Relaxed structures from a DFT study of Al(Me-amd)(C2H5)2 adsorbed on Al-terminated θ-CuAl2(001)

They can include metastable forms and reference structures, such as a clean host or a free molecule. Learned potentials proposed many of the starting structures, and made any amorphous part.

A slab (Al81C8Cu30H19N2), relaxed in rev-vdW-DF2 with the first 60 atoms held:
140
Lattice="13.5152 0 0 0 13.5152 0 0 0 27.5" pbc="T T F"
Al 2.275 0.068 6
Al 5.474 0.428 6
Al 13.447 2.275 6
Al 3.131 2.635 6
Al 7.681 2.771 6
Al 10.88 3.131 6
Al 5.338 4.978 6
Al 8.537 5.338 6
Al 13.087 5.474 6
Al 2.771 5.834 6
Al 10.744 7.681 6
Al 0.428 8.041 6
Al 4.978 8.177 6
Al 8.177 8.537 6
Al 2.635 10.384 6
Al 5.834 10.744 6
Al 10.384 10.88 6
Al 0.068 11.24 6
Al 8.041 13.087 6
Al 11.24 13.447 6
Cu 0 0 7.218
Cu 9.461 1.352 7.218
Cu 5.406 2.703 7.218
Cu 1.352 4.055 7.218
Cu 10.812 5.406 7.218
Cu 6.758 6.758 7.218
Cu 2.703 8.109 7.218
Cu 12.164 9.461 7.218
Cu 8.109 10.812 7.218
Cu 4.055 12.164 7.218
Al 3.987 0.924 8.435
Al 7.186 1.284 8.435
Al 11.736 1.419 8.435
Al 1.419 1.779 8.435
Al 9.393 3.627 8.435
Al 12.591 3.987 8.435
Al 3.627 4.122 8.435
Al 6.826 4.482 8.435
Al 1.284 6.33 8.435
Al 4.482 6.69 8.435
Al 9.033 6.826 8.435
Al 12.232 7.186 8.435
Al 6.69 9.033 8.435
Al 9.889 9.393 8.435
Al 0.924 9.529 8.435
Al 4.122 9.889 8.435
Al 12.096 11.736 8.435
Al 1.779 12.096 8.435
Al 6.33 12.232 8.435
Al 9.529 12.591 8.435
Cu 0 0 9.653
Cu 9.461 1.352 9.653
Cu 5.406 2.703 9.653
Cu 1.352 4.055 9.653
Cu 10.812 5.406 9.653
Cu 6.758 6.758 9.653
Cu 2.703 8.109 9.653
Cu 12.164 9.461 9.653
Cu 8.109 10.812 9.653
Cu 4.055 12.164 9.653
Al 2.284 0.076 10.772
Al 5.515 0.413 10.786
Al 13.416 2.277 10.811
Al 3.132 2.616 10.807
Al 7.695 2.781 10.813
Al 10.891 3.124 10.793
Al 5.318 4.989 10.819
Al 8.536 5.321 10.815
Al 13.093 5.497 10.817
Al 2.783 5.837 10.813
Al 10.731 7.696 10.805
Al 0.421 8.039 10.815
Al 4.988 8.193 10.795
Al 8.196 8.533 10.799
Al 2.574 10.422 10.818
Al 5.841 10.728 10.802
Al 10.41 10.908 10.791
Al 8.055 13.083 10.847
Al 11.248 13.421 10.789
Al 0.049 11.265 10.897
Cu 9.447 1.324 12.119
Cu 5.413 2.723 12.123
Cu 1.339 4.066 12.133
Cu 10.808 5.418 12.12
Cu 6.759 6.747 12.121
Cu 2.691 8.141 12.123
Cu 12.168 9.493 12.113
Cu 8.133 10.833 12.123
Cu 4.043 12.146 12.116
Cu 0.011 13.495 12.156
Al 1.516 1.802 13.028
Al 0.97 9.681 13.008
Al 4.265 9.838 12.999
Al 9.765 12.526 13.048
Al 4.032 0.938 13.069
Al 7.159 1.234 13.087
Al 11.708 1.433 13.055
Al 9.405 3.605 13.101
Al 12.544 3.916 13.069
Al 3.639 4.2 13.084
Al 6.922 4.456 13.068
Al 1.239 6.367 13.084
Al 4.469 6.684 13.091
Al 9.05 6.892 13.077
Al 12.27 7.194 13.071
Al 6.739 9.023 13.113
Al 9.891 9.371 13.059
Al 6.342 12.262 13.083
Al 12.251 11.694 13.407
Al 1.956 12.561 13.351
C 0.901 10.567 14.926
H 13.432 1.4 15.081
N 1.76 11.829 15.15
N 13.023 11.164 15.172
H 3.736 10.974 15.332
H 11.896 9.342 15.367
H 0.598 8.569 15.71
H 2.283 9.078 15.673
C 1.261 9.43 15.881
C 12.069 10.294 15.899
C 3.043 11.654 15.864
H 3.54 12.634 15.926
H 11.103 10.82 15.965
H 11.152 0.8 16.07
C 13.344 1.003 16.11
Al 0.318 12.606 16.264
H 11.7 2.389 16.634
C 11.938 1.311 16.655
H 0.579 1.572 16.694
H 1.199 9.704 16.946
H 12.408 10.072 16.922
H 2.898 11.272 16.885
H 11.825 0.974 17.699
C 0.433 12.103 18.188
H 0.837 11.091 18.366
H 12.911 12.058 18.575
H 2.279 13.191 18.704
H 0.803 0.616 18.953
C 1.228 13.118 19.031
H 1.245 12.858 20.102

A slab (Al81C8Cu30H19N2), relaxed in rev-vdW-DF2 with the first 60 atoms held:
140
Lattice="13.5152 0 0 0 13.5152 0 0 0 27.5" pbc="T T F"
Al 2.275 0.068 6
Al 5.474 0.428 6
Al 13.447 2.275 6
Al 3.131 2.635 6
Al 7.681 2.771 6
Al 10.88 3.131 6
Al 5.338 4.978 6
Al 8.537 5.338 6
Al 13.087 5.474 6
Al 2.771 5.834 6
Al 10.744 7.681 6
Al 0.428 8.041 6
Al 4.978 8.177 6
Al 8.177 8.537 6
Al 2.635 10.384 6
Al 5.834 10.744 6
Al 10.384 10.88 6
Al 0.068 11.24 6
Al 8.041 13.087 6
Al 11.24 13.447 6
Cu 0 0 7.218
Cu 9.461 1.352 7.218
Cu 5.406 2.703 7.218
Cu 1.352 4.055 7.218
Cu 10.812 5.406 7.218
Cu 6.758 6.758 7.218
Cu 2.703 8.109 7.218
Cu 12.164 9.461 7.218
Cu 8.109 10.812 7.218
Cu 4.055 12.164 7.218
Al 3.987 0.924 8.435
Al 7.186 1.284 8.435
Al 11.736 1.419 8.435
Al 1.419 1.779 8.435
Al 9.393 3.627 8.435
Al 12.591 3.987 8.435
Al 3.627 4.122 8.435
Al 6.826 4.482 8.435
Al 1.284 6.33 8.435
Al 4.482 6.69 8.435
Al 9.033 6.826 8.435
Al 12.232 7.186 8.435
Al 6.69 9.033 8.435
Al 9.889 9.393 8.435
Al 0.924 9.529 8.435
Al 4.122 9.889 8.435
Al 12.096 11.736 8.435
Al 1.779 12.096 8.435
Al 6.33 12.232 8.435
Al 9.529 12.591 8.435
Cu 0 0 9.653
Cu 9.461 1.352 9.653
Cu 5.406 2.703 9.653
Cu 1.352 4.055 9.653
Cu 10.812 5.406 9.653
Cu 6.758 6.758 9.653
Cu 2.703 8.109 9.653
Cu 12.164 9.461 9.653
Cu 8.109 10.812 9.653
Cu 4.055 12.164 9.653
Al 2.287 0.081 10.81
Al 5.504 0.417 10.792
Al 13.42 2.294 10.807
Al 3.129 2.628 10.775
Al 7.693 2.785 10.803
Al 10.892 3.126 10.789
Al 5.269 4.982 10.819
Al 8.541 5.325 10.798
Al 13.113 5.5 10.79
Al 10.748 7.683 10.845
Al 0.432 8.011 10.789
Al 4.979 8.179 10.815
Al 8.198 8.523 10.801
Al 2.612 10.38 10.811
Al 5.829 10.713 10.809
Al 10.393 10.889 10.815
Al 0.081 11.229 10.808
Al 8.03 13.086 10.813
Al 11.235 13.431 10.817
Al 2.744 5.829 10.896
Cu 9.459 1.341 12.116
Cu 5.404 2.724 12.124
Cu 10.824 5.442 12.117
Cu 6.733 6.735 12.121
Cu 2.694 8.088 12.112
Cu 12.157 9.435 12.127
Cu 8.106 10.81 12.122
Cu 4.047 12.141 12.123
Cu 13.505 13.511 12.13
Cu 1.366 4.079 12.155
Al 1.471 1.719 13.024
Al 6.986 4.438 13.002
Al 4.437 6.537 13.008
Al 12.467 7.113 13.047
Al 3.995 0.884 13.066
Al 7.179 1.239 13.073
Al 11.743 1.496 13.067
Al 9.464 3.614 13.123
Al 12.562 3.983 13.052
Al 9.02 6.855 13.092
Al 6.669 9.024 13.087
Al 9.86 9.335 13.085
Al 0.92 9.535 13.067
Al 4.182 9.845 13.064
Al 12.065 11.72 13.093
Al 1.749 12.018 13.085
Al 6.336 12.27 13.082
Al 9.587 12.567 13.077
Al 3.476 3.648 13.353
Al 1.442 6.284 13.412
C 3.853 5.872 14.927
H 0.3 3.313 15.03
N 3.755 4.347 15.153
N 2.388 6.256 15.177
H 5.839 3.804 15.327
H 2.613 8.389 15.353
H 5.859 6.199 15.667
H 4.841 7.634 15.713
H 4.664 2.622 15.937
C 4.879 3.699 15.866
C 4.837 6.546 15.881
C 2.17 7.533 15.893
H 1.085 7.709 15.966
C 0.518 3.521 16.094
Al 2.144 4.634 16.279
H 13.172 4.123 16.446
H 1.375 1.538 16.493
H 13.137 1.612 16.745
C 0.558 2.186 16.856
H 5.005 4.095 16.884
H 4.625 6.365 16.946
H 2.582 7.51 16.914
H 0.722 2.336 17.935
C 2.581 4.896 18.202
H 3.432 5.571 18.395
H 2.903 3.915 18.602
H 1.023 6.378 18.684
H 0.499 4.703 18.889
C 1.359 5.38 19.009
H 1.565 5.449 20.089

A slab (Al81C8Cu30H19N2), relaxed in rev-vdW-DF2 with the first 60 atoms held:
140
Lattice="13.5152 0 0 0 13.5152 0 0 0 27.5" pbc="T T F"
Al 2.275 0.068 6
Al 5.474 0.428 6
Al 13.447 2.275 6
Al 3.131 2.635 6
Al 7.681 2.771 6
Al 10.88 3.131 6
Al 5.338 4.978 6
Al 8.537 5.338 6
Al 13.087 5.474 6
Al 2.771 5.834 6
Al 10.744 7.681 6
Al 0.428 8.041 6
Al 4.978 8.177 6
Al 8.177 8.537 6
Al 2.635 10.384 6
Al 5.834 10.744 6
Al 10.384 10.88 6
Al 0.068 11.24 6
Al 8.041 13.087 6
Al 11.24 13.447 6
Cu 0 0 7.218
Cu 9.461 1.352 7.218
Cu 5.406 2.703 7.218
Cu 1.352 4.055 7.218
Cu 10.812 5.406 7.218
Cu 6.758 6.758 7.218
Cu 2.703 8.109 7.218
Cu 12.164 9.461 7.218
Cu 8.109 10.812 7.218
Cu 4.055 12.164 7.218
Al 3.987 0.924 8.435
Al 7.186 1.284 8.435
Al 11.736 1.419 8.435
Al 1.419 1.779 8.435
Al 9.393 3.627 8.435
Al 12.591 3.987 8.435
Al 3.627 4.122 8.435
Al 6.826 4.482 8.435
Al 1.284 6.33 8.435
Al 4.482 6.69 8.435
Al 9.033 6.826 8.435
Al 12.232 7.186 8.435
Al 6.69 9.033 8.435
Al 9.889 9.393 8.435
Al 0.924 9.529 8.435
Al 4.122 9.889 8.435
Al 12.096 11.736 8.435
Al 1.779 12.096 8.435
Al 6.33 12.232 8.435
Al 9.529 12.591 8.435
Cu 0 0 9.653
Cu 9.461 1.352 9.653
Cu 5.406 2.703 9.653
Cu 1.352 4.055 9.653
Cu 10.812 5.406 9.653
Cu 6.758 6.758 9.653
Cu 2.703 8.109 9.653
Cu 12.164 9.461 9.653
Cu 8.109 10.812 9.653
Cu 4.055 12.164 9.653
Al 2.299 0.094 10.786
Al 13.461 2.27 10.846
Al 3.138 2.605 10.792
Al 7.685 2.779 10.775
Al 10.92 3.116 10.788
Al 5.309 4.984 10.804
Al 8.537 5.318 10.808
Al 13.101 5.481 10.814
Al 2.783 5.83 10.792
Al 10.726 7.691 10.819
Al 0.426 8.023 10.816
Al 4.984 8.2 10.813
Al 8.191 8.54 10.811
Al 2.621 10.399 10.805
Al 5.827 10.742 10.816
Al 10.394 10.895 10.795
Al 0.087 11.236 10.799
Al 7.978 13.126 10.814
Al 11.245 13.431 10.802
Al 5.452 0.454 10.898
Cu 0.018 0.017 12.12
Cu 9.443 1.335 12.119
Cu 1.344 4.022 12.122
Cu 10.818 5.423 12.123
Cu 6.751 6.77 12.128
Cu 2.697 8.12 12.12
Cu 12.167 9.448 12.122
Cu 8.096 10.843 12.122
Cu 4.06 12.191 12.113
Cu 5.405 2.68 12.164
Al 1.654 1.701 13.043
Al 3.612 4.167 13.038
Al 6.902 4.509 13.034
Al 6.379 12.391 13.003
Al 9.668 12.542 12.997
Al 11.745 1.451 13.081
Al 9.423 3.646 13.064
Al 12.569 3.936 13.089
Al 1.294 6.305 13.099
Al 4.448 6.642 13.076
Al 9.048 6.905 13.082
Al 12.326 7.156 13.069
Al 6.646 9.068 13.082
Al 9.877 9.39 13.092
Al 0.943 9.601 13.074
Al 4.161 9.892 13.07
Al 12.142 11.723 13.112
Al 1.783 12.083 13.062
Al 4.135 0.864 13.416
Al 7.351 1.755 13.356
C 6.31 13.27 14.925
N 4.911 0.334 15.182
N 7.155 1.026 15.155
H 5.386 4.147 15.229
H 9.145 0.198 15.306
H 3.809 12.01 15.375
H 2.979 3.3 15.584
H 7.711 11.785 15.643
H 6.031 11.262 15.693
C 8.446 0.855 15.858
H 8.928 1.842 15.938
C 6.689 12.128 15.867
C 3.969 12.965 15.906
H 2.996 13.477 15.971
C 5.079 3.648 16.169
Al 5.705 1.77 16.291
H 3.249 4.883 16.339
C 3.562 3.825 16.366
H 8.315 0.45 16.872
H 6.638 12.388 16.935
H 4.31 12.746 16.93
H 5.611 4.2 16.968
H 3.222 3.409 17.328
C 5.955 1.249 18.199
H 6.132 0.17 18.35
H 6.895 1.733 18.532
H 3.856 1.239 18.871
C 4.82 1.703 19.137
H 4.673 2.792 19.096
H 5.018 1.446 20.191

A slab (Al81C8Cu30H19N2), relaxed in rev-vdW-DF2 with the first 60 atoms held:
140
Lattice="13.5152 0 0 0 13.5152 0 0 0 27.5" pbc="T T F"
Al 2.275 0.068 6
Al 5.474 0.428 6
Al 13.447 2.275 6
Al 3.131 2.635 6
Al 7.681 2.771 6
Al 10.88 3.131 6
Al 5.338 4.978 6
Al 8.537 5.338 6
Al 13.087 5.474 6
Al 2.771 5.834 6
Al 10.744 7.681 6
Al 0.428 8.041 6
Al 4.978 8.177 6
Al 8.177 8.537 6
Al 2.635 10.384 6
Al 5.834 10.744 6
Al 10.384 10.88 6
Al 0.068 11.24 6
Al 8.041 13.087 6
Al 11.24 13.447 6
Cu 0 0 7.218
Cu 9.461 1.352 7.218
Cu 5.406 2.703 7.218
Cu 1.352 4.055 7.218
Cu 10.812 5.406 7.218
Cu 6.758 6.758 7.218
Cu 2.703 8.109 7.218
Cu 12.164 9.461 7.218
Cu 8.109 10.812 7.218
Cu 4.055 12.164 7.218
Al 3.987 0.924 8.435
Al 7.186 1.284 8.435
Al 11.736 1.419 8.435
Al 1.419 1.779 8.435
Al 9.393 3.627 8.435
Al 12.591 3.987 8.435
Al 3.627 4.122 8.435
Al 6.826 4.482 8.435
Al 1.284 6.33 8.435
Al 4.482 6.69 8.435
Al 9.033 6.826 8.435
Al 12.232 7.186 8.435
Al 6.69 9.033 8.435
Al 9.889 9.393 8.435
Al 0.924 9.529 8.435
Al 4.122 9.889 8.435
Al 12.096 11.736 8.435
Al 1.779 12.096 8.435
Al 6.33 12.232 8.435
Al 9.529 12.591 8.435
Cu 0 0 9.653
Cu 9.461 1.352 9.653
Cu 5.406 2.703 9.653
Cu 1.352 4.055 9.653
Cu 10.812 5.406 9.653
Cu 6.758 6.758 9.653
Cu 2.703 8.109 9.653
Cu 12.164 9.461 9.653
Cu 8.109 10.812 9.653
Cu 4.055 12.164 9.653
Al 2.282 0.087 10.809
Al 5.492 0.429 10.809
Al 13.431 2.289 10.804
Al 3.127 2.627 10.813
Al 7.692 2.786 10.797
Al 10.898 3.127 10.798
Al 5.277 5.014 10.817
Al 8.54 5.322 10.803
Al 13.113 5.504 10.783
Al 0.437 8.016 10.81
Al 4.977 8.186 10.774
Al 8.219 8.521 10.791
Al 2.602 10.394 10.8
Al 5.831 10.723 10.809
Al 10.399 10.884 10.817
Al 0.078 11.242 10.792
Al 8.026 13.095 10.82
Al 11.237 13.427 10.816
Al 2.752 5.854 10.901
Al 10.764 7.676 10.852
Cu 13.504 0.014 12.117
Cu 9.467 1.337 12.122
Cu 5.4 2.727 12.121
Cu 1.361 4.062 12.104
Cu 10.828 5.424 12.118
Cu 6.733 6.741 12.123
Cu 12.165 9.427 12.134
Cu 8.113 10.823 12.124
Cu 4.053 12.174 12.123
Cu 2.68 8.082 12.159
Al 3.682 4.26 13.009
Al 6.965 4.432 13.003
Al 0.924 9.617 13.044
Al 4.171 9.912 13.04
Al 3.951 0.952 13.082
Al 7.179 1.274 13.092
Al 11.756 1.498 13.074
Al 1.464 1.771 13.066
Al 9.439 3.614 13.113
Al 12.597 3.981 13.06
Al 9.04 6.857 13.082
Al 12.466 7.103 13.055
Al 6.697 9.055 13.057
Al 9.866 9.341 13.092
Al 12.108 11.714 13.104
Al 1.757 12.085 13.086
Al 6.346 12.305 13.083
Al 9.622 12.559 13.071
Al 4.62 7.151 13.336
Al 1.416 6.218 13.406
C 3.607 5.14 14.929
N 4.404 6.45 15.142
H 1.326 8.701 15.057
N 2.192 5.669 15.178
H 6.414 5.684 15.326
H 1.143 3.798 15.355
H 3.403 3.139 15.732
H 5.061 3.731 15.696
H 2.637 9.703 15.677
C 4.022 4.034 15.896
C 1.272 4.756 15.891
C 5.694 6.332 15.86
H 6.146 7.333 15.923
H 0.284 5.24 15.952
C 1.956 8.879 15.961
Al 2.905 7.155 16.249
H 1.612 4.542 16.916
H 5.565 5.944 16.881
H 0.479 10.245 16.853
H 3.942 4.317 16.959
C 1.033 9.325 17.104
H 0.286 8.552 17.346
H 1.598 9.525 18.027
C 3.214 6.804 18.18
H 3.622 5.804 18.405
H 5.141 7.84 18.442
H 3.738 8.895 18.64
H 2.224 6.823 18.674
C 4.112 7.877 18.832
H 4.181 7.763 19.926
